Relaxed structures from a DFT study of these cases:
- a layer of atomic N on the Al-terminated θ-CuAl2(001) surface; 9.6 N atoms/nm²
- subsurface interstitial N under the Al-terminated θ-CuAl2(001) surface
- inward diffusion of N at the Al-terminated θ-CuAl2(001) surface
- outward diffusion of N at the Al-terminated θ-CuAl2(001) surface
- the transition state for diffusion of N into the Al-terminated θ-CuAl2(001) surface

They can include metastable forms, forms that only their symmetry keeps from distorting, and reference structures, such as a clean host or a free molecule. Many lattices were held, and may come from another functional. Learned potentials proposed many of the starting structures, and made any amorphous part.

A slab (48 Al, 20 Cu and 7 N atoms), relaxed in rev-vdW-DF2 with the first 24 atoms held:
75
Lattice="8.5418 0 0 0 8.5418 0 0 0 25.7" pbc="T T F"
Al 2.135 0.783 5.5
Al 5.054 2.135 5.5
Al 7.758 2.135 5.5
Al 2.135 3.488 5.5
Al 6.406 5.054 5.5
Al 0.783 6.406 5.5
Al 3.488 6.406 5.5
Al 6.406 7.758 5.5
Cu 0 0 6.717
Cu 4.271 0 6.717
Cu 0 4.271 6.717
Cu 4.271 4.271 6.717
Al 6.406 0.783 7.934
Al 0.783 2.135 7.934
Al 3.488 2.135 7.934
Al 6.406 3.488 7.934
Al 2.135 5.054 7.934
Al 5.054 6.406 7.934
Al 7.758 6.406 7.934
Al 2.135 7.758 7.934
Cu 0 0 9.15
Cu 4.271 0 9.15
Cu 0 4.271 9.15
Cu 4.271 4.271 9.15
Al 2.138 0.767 10.345
Al 7.762 2.133 10.347
Al 2.131 3.484 10.314
Al 0.775 6.404 10.335
Al 3.48 6.409 10.339
Al 5.024 2.13 10.386
Al 6.402 5.042 10.357
Al 6.403 7.782 10.375
Cu 4.253 4.271 11.566
Cu 8.534 4.264 11.568
Cu 0.003 8.534 11.565
Cu 4.266 8.526 11.596
Al 2.122 4.856 12.728
Al 5.112 6.391 12.732
Al 7.712 6.398 12.707
Al 6.39 0.8 12.79
Al 0.741 2.125 12.766
Al 3.46 2.118 12.817
Al 6.369 3.485 12.769
Al 2.141 7.946 12.766
N 2.192 6.387 13.769
Cu 8.447 0.026 13.985
Cu 4.273 4.199 14.008
Cu 8.433 4.215 13.996
Cu 4.337 0.072 14.069
Al 0.756 6.418 14.999
Al 2.038 3.32 15.115
Al 3.606 6.386 15.055
Al 2.089 0.658 15.233
Al 7.719 2.124 15.202
Al 4.989 2.189 15.244
Al 6.338 7.6 15.208
Al 6.286 4.873 15.343
Cu 0.098 4.471 16.329
Cu 8.403 8.364 16.383
Cu 3.899 4.221 16.483
Cu 4.197 8.331 16.613
Al 6.258 1.118 17.344
Al 3.177 1.873 17.412
Al 2.094 7.086 17.503
Al 4.756 6.239 17.964
N 3.057 5.544 18.183
N 0.226 4.817 18.297
N 0.538 7.943 18.34
Al 1.898 4.132 18.436
Al 7.921 6.464 18.418
Al 7.113 3.962 18.456
Al 0.391 1.3 18.57
N 7.24 2.108 18.569
N 1.921 2.311 18.677
N 6.287 5.659 18.732

A slab (48 Al, 20 Cu and 7 N atoms), relaxed in rev-vdW-DF2 with the first 24 atoms held:
75
Lattice="8.5418 0 0 0 8.5418 0 0 0 25.7" pbc="T T F"
Al 2.135 0.783 5.5
Al 5.054 2.135 5.5
Al 7.758 2.135 5.5
Al 2.135 3.488 5.5
Al 6.406 5.054 5.5
Al 0.783 6.406 5.5
Al 3.488 6.406 5.5
Al 6.406 7.758 5.5
Cu 0 0 6.717
Cu 4.271 0 6.717
Cu 0 4.271 6.717
Cu 4.271 4.271 6.717
Al 6.406 0.783 7.934
Al 0.783 2.135 7.934
Al 3.488 2.135 7.934
Al 6.406 3.488 7.934
Al 2.135 5.054 7.934
Al 5.054 6.406 7.934
Al 7.758 6.406 7.934
Al 2.135 7.758 7.934
Cu 0 0 9.15
Cu 4.271 0 9.15
Cu 0 4.271 9.15
Cu 4.271 4.271 9.15
Al 7.776 2.136 10.345
Al 2.141 3.491 10.348
Al 6.414 5.073 10.333
Al 0.774 6.406 10.334
Al 3.489 6.411 10.333
Al 2.139 0.749 10.373
Al 5.039 2.127 10.356
Al 6.405 7.748 10.358
Cu 4.303 4.297 11.546
Cu 0.008 4.292 11.569
Cu 4.301 8.514 11.579
Cu 8.534 8.517 11.569
Al 6.432 0.808 12.73
Al 0.813 2.131 12.725
Al 3.464 2.123 12.723
Al 6.443 3.439 12.652
Al 2.177 5.056 12.756
Al 4.918 6.416 12.813
Al 7.87 6.405 12.805
Al 2.173 7.749 12.773
Cu 4.265 4.213 13.944
Cu 0.087 0.053 13.975
Cu 4.229 0.051 14.039
Cu 0.112 4.206 13.977
N 6.386 6.44 13.997
Al 5.279 2.132 14.841
Al 1.007 6.482 15.046
Al 6.466 4.896 15.121
Al 2.171 0.798 15.202
Al 7.994 2.145 15.246
Al 2.248 3.55 15.234
Al 6.38 7.908 15.247
Al 3.611 6.323 15.413
Cu 0.11 4.556 16.293
Cu 4.546 4.008 16.408
Cu 8.497 8.449 16.366
Cu 4.251 8.486 16.625
Al 6.036 1.71 17.345
Al 3.255 2.1 17.45
Al 2.235 7.521 17.897
Al 4.671 6.047 18.02
N 0.204 5.095 18.179
Al 7.888 6.753 18.29
N 0.518 8.254 18.336
Al 0.355 1.621 18.475
Al 7.098 4.266 18.455
Al 1.886 4.473 18.468
N 7.222 2.426 18.558
N 1.906 2.618 18.586
N 2.94 5.972 18.614
N 6.299 5.935 18.775

A slab (48 Al, 20 Cu and 7 N atoms), relaxed in rev-vdW-DF2 with the first 24 atoms held:
75
Lattice="8.5418 0 0 0 8.5418 0 0 0 25.7" pbc="T T F"
Al 2.135 0.783 5.5
Al 5.054 2.135 5.5
Al 7.758 2.135 5.5
Al 2.135 3.488 5.5
Al 6.406 5.054 5.5
Al 0.783 6.406 5.5
Al 3.488 6.406 5.5
Al 6.406 7.758 5.5
Cu 0 0 6.717
Cu 4.271 0 6.717
Cu 0 4.271 6.717
Cu 4.271 4.271 6.717
Al 6.406 0.783 7.934
Al 0.783 2.135 7.934
Al 3.488 2.135 7.934
Al 6.406 3.488 7.934
Al 2.135 5.054 7.934
Al 5.054 6.406 7.934
Al 7.758 6.406 7.934
Al 2.135 7.758 7.934
Cu 0 0 9.15
Cu 4.271 0 9.15
Cu 0 4.271 9.15
Cu 4.271 4.271 9.15
Al 5.044 2.134 10.346
Al 7.76 2.132 10.323
Al 2.138 3.48 10.325
Al 6.408 5.039 10.348
Al 0.776 6.4 10.323
Al 2.15 0.767 10.354
Al 3.506 6.409 10.351
Al 6.41 7.761 10.356
Cu 0.01 4.256 11.546
Cu 4.304 0.003 11.586
Cu 4.28 4.268 11.568
Cu 0.015 8.528 11.551
Al 0.796 2.108 12.709
Al 6.413 3.503 12.746
Al 2.155 5.047 12.719
Al 5.129 6.408 12.74
Al 7.75 6.388 12.722
Al 2.183 7.744 12.734
Al 6.441 0.793 12.784
Al 3.534 2.124 12.784
Cu 4.313 4.318 14.003
Cu 8.516 4.258 13.951
Cu 4.394 8.54 14.036
Cu 8.517 8.496 13.955
Al 2.122 3.313 14.944
Al 0.897 6.384 14.934
Al 2.199 0.633 15.065
Al 7.772 2.114 15.114
Al 3.53 6.427 15.05
Al 5.031 2.196 15.171
Al 6.409 4.821 15.322
Al 6.426 7.783 15.356
Cu 0.234 4.236 16.277
Cu 0.085 8.539 16.315
Cu 3.909 4.112 16.43
N 6.517 6.283 16.524
Cu 4.267 8.403 16.571
Al 6.307 1.269 17.409
Al 3.198 1.797 17.355
Al 2.291 7.048 17.508
Al 5.126 5.885 17.933
N 3.284 5.449 18.024
Al 7.853 6.317 18.071
N 0.364 4.744 18.156
N 0.597 7.817 18.157
Al 2.039 4.064 18.332
Al 0.494 1.173 18.568
N 7.377 2.021 18.717
N 1.996 2.24 18.654
Al 7.389 3.858 18.824
N 6.46 5.415 19.066

A slab (48 Al, 20 Cu and 7 N atoms), relaxed in rev-vdW-DF2 with the first 24 atoms held:
75
Lattice="8.5418 0 0 0 8.5418 0 0 0 25.7" pbc="T T F"
Al 2.135 0.783 5.5
Al 5.054 2.135 5.5
Al 7.758 2.135 5.5
Al 2.135 3.488 5.5
Al 6.406 5.054 5.5
Al 0.783 6.406 5.5
Al 3.488 6.406 5.5
Al 6.406 7.758 5.5
Cu 0 0 6.717
Cu 4.271 0 6.717
Cu 0 4.271 6.717
Cu 4.271 4.271 6.717
Al 6.406 0.783 7.934
Al 0.783 2.135 7.934
Al 3.488 2.135 7.934
Al 6.406 3.488 7.934
Al 2.135 5.054 7.934
Al 5.054 6.406 7.934
Al 7.758 6.406 7.934
Al 2.135 7.758 7.934
Cu 0 0 9.15
Cu 4.271 0 9.15
Cu 0 4.271 9.15
Cu 4.271 4.271 9.15
Al 2.142 0.772 10.347
Al 7.764 2.14 10.332
Al 2.133 3.489 10.335
Al 6.4 5.066 10.333
Al 0.759 6.413 10.334
Al 3.498 6.417 10.344
Al 5.043 2.147 10.353
Al 6.409 7.794 10.364
Cu 4.268 4.292 11.55
Cu 0.004 0.026 11.562
Cu 4.29 0.024 11.582
Cu 8.529 4.275 11.554
Al 0.773 2.159 12.748
Al 2.13 5.093 12.715
Al 7.743 6.426 12.728
Al 6.417 0.831 12.796
Al 3.496 2.161 12.787
Al 6.381 3.523 12.786
Al 5.108 6.426 12.76
Al 2.161 7.804 12.755
Cu 4.371 0.045 14.02
Cu 8.48 0.036 13.974
Cu 4.229 4.308 13.963
Cu 8.513 4.296 13.957
Al 2.172 0.863 15.012
Al 0.867 6.495 14.952
Al 2.1 3.554 15.105
Al 3.534 6.486 15.076
Al 7.774 2.189 15.183
Al 5.039 2.255 15.222
Al 6.293 4.933 15.258
Al 6.395 7.658 15.399
Cu 0.18 0.061 16.317
Cu 0.047 4.542 16.28
Cu 4.084 0.094 16.484
Cu 4.054 4.391 16.466
Al 3.194 2.123 17.371
N 6.19 7.853 17.358
Al 6.313 1.225 17.482
Al 2.209 7.396 17.598
N 0.282 5.131 18.133
N 3.208 5.865 18.133
Al 5.026 6.361 18.074
Al 1.977 4.444 18.278
Al 7.761 6.757 18.299
N 0.586 8.163 18.282
Al 0.481 1.513 18.563
N 7.329 2.275 18.616
N 1.95 2.613 18.617
Al 7.295 4.124 18.63
N 6.377 5.647 19.018

A slab (48 Al, 20 Cu and 7 N atoms), relaxed in rev-vdW-DF2 with the first 24 atoms held:
75
Lattice="8.5418 0 0 0 8.5418 0 0 0 25.7" pbc="T T F"
Al 2.135 0.783 5.5
Al 5.054 2.135 5.5
Al 7.758 2.135 5.5
Al 2.135 3.488 5.5
Al 6.406 5.054 5.5
Al 0.783 6.406 5.5
Al 3.488 6.406 5.5
Al 6.406 7.758 5.5
Cu 0 0 6.717
Cu 4.271 0 6.717
Cu 0 4.271 6.717
Cu 4.271 4.271 6.717
Al 6.406 0.783 7.934
Al 0.783 2.135 7.934
Al 3.488 2.135 7.934
Al 6.406 3.488 7.934
Al 2.135 5.054 7.934
Al 5.054 6.406 7.934
Al 7.758 6.406 7.934
Al 2.135 7.758 7.934
Cu 0 0 9.15
Cu 4.271 0 9.15
Cu 0 4.271 9.15
Cu 4.271 4.271 9.15
Al 7.757 2.135 10.345
Al 2.139 3.489 10.345
Al 6.415 5.051 10.332
Al 0.762 6.405 10.336
Al 6.399 7.77 10.346
Al 2.141 0.766 10.362
Al 5.029 2.121 10.372
Al 3.502 6.41 10.356
Cu 0.01 4.267 11.555
Cu 4.293 4.287 11.554
Cu 4.289 8.515 11.589
Cu 8.527 8.537 11.565
Al 0.761 2.134 12.728
Al 3.426 2.12 12.748
Al 6.444 3.483 12.691
Al 2.161 5.042 12.679
Al 7.732 6.395 12.746
Al 2.16 7.788 12.701
Al 6.409 0.733 12.774
Al 5.07 6.421 12.863
Cu 4.281 4.238 13.967
Cu 0.022 4.291 13.992
Cu 8.529 8.536 13.996
Cu 4.274 0.036 14.074
Al 5.395 2.175 14.835
Al 1.196 6.457 14.844
Al 6.418 5.074 15.136
Al 2.216 3.731 15.224
Al 2.187 0.521 15.256
Al 8.331 2.17 15.36
Al 3.857 6.337 15.449
Al 6.288 7.939 15.443
N 1.621 2.13 16.068
Cu 0.076 4.902 16.314
Cu 8.53 8.144 16.371
Cu 4.546 3.961 16.476
Cu 4.153 8.519 16.798
Al 5.802 1.782 17.404
Al 2.916 2.178 17.522
Al 2.108 7.559 18.014
Al 4.505 6.036 18.131
N 0.067 5.165 18.239
Al 6.947 4.304 18.367
N 0.374 8.303 18.396
N 7.141 2.458 18.468
Al 7.737 6.801 18.488
Al 0.257 1.673 18.617
Al 1.713 4.547 18.719
N 2.79 6.028 18.776
N 1.773 2.71 18.875
N 6.151 5.945 18.863

A slab (48 Al, 20 Cu and 7 N atoms), relaxed in rev-vdW-DF2 with the first 24 atoms held:
75
Lattice="8.5418 0 0 0 8.5418 0 0 0 25.7" pbc="T T F"
Al 2.135 0.783 5.5
Al 5.054 2.135 5.5
Al 7.758 2.135 5.5
Al 2.135 3.488 5.5
Al 6.406 5.054 5.5
Al 0.783 6.406 5.5
Al 3.488 6.406 5.5
Al 6.406 7.758 5.5
Cu 0 0 6.717
Cu 4.271 0 6.717
Cu 0 4.271 6.717
Cu 4.271 4.271 6.717
Al 6.406 0.783 7.934
Al 0.783 2.135 7.934
Al 3.488 2.135 7.934
Al 6.406 3.488 7.934
Al 2.135 5.054 7.934
Al 5.054 6.406 7.934
Al 7.758 6.406 7.934
Al 2.135 7.758 7.934
Cu 0 0 9.15
Cu 4.271 0 9.15
Cu 0 4.271 9.15
Cu 4.271 4.271 9.15
Al 7.77 2.132 10.347
Al 2.135 3.482 10.329
Al 6.409 5.054 10.344
Al 0.755 6.409 10.346
Al 3.487 6.393 10.338
Al 6.412 7.763 10.343
Al 2.134 0.75 10.359
Al 5.031 2.118 10.352
Cu 4.276 4.256 11.544
Cu 0.014 4.259 11.554
Cu 0.007 8.539 11.586
Cu 4.277 8.495 11.572
Al 3.415 2.087 12.73
Al 6.433 3.449 12.728
Al 2.162 5.065 12.739
Al 6.42 0.713 12.78
Al 0.766 2.128 12.776
Al 5.092 6.355 12.801
Al 7.779 6.396 12.764
Al 2.143 7.763 12.783
Cu 4.255 4.201 13.947
Cu 0.026 4.283 13.973
Cu 0.012 8.539 14.05
Cu 4.254 8.47 14.008
Al 5.181 2.048 14.855
Al 1.039 6.451 14.992
Al 2.154 3.406 15.092
Al 6.405 7.556 15.144
Al 7.948 2.204 15.223
Al 6.343 4.814 15.196
Al 3.746 6.246 15.34
Al 2.186 0.591 15.374
Cu 0.016 4.595 16.317
Cu 8.246 0.041 16.448
Cu 4.345 3.884 16.475
Cu 4.596 8.447 16.541
N 2.75 0.433 17.207
Al 5.86 1.926 17.382
Al 2.864 2.246 17.621
Al 4.303 6.01 18.042
Al 1.796 7.691 18.127
N 8.395 5.3 18.153
Al 7.449 6.917 18.356
Al 6.79 4.405 18.486
N 0.076 8.4 18.478
Al 0.028 1.774 18.633
Al 1.502 4.683 18.604
N 6.929 2.591 18.704
N 1.545 2.838 18.738
N 2.596 6.15 18.69
N 5.918 6.013 18.844
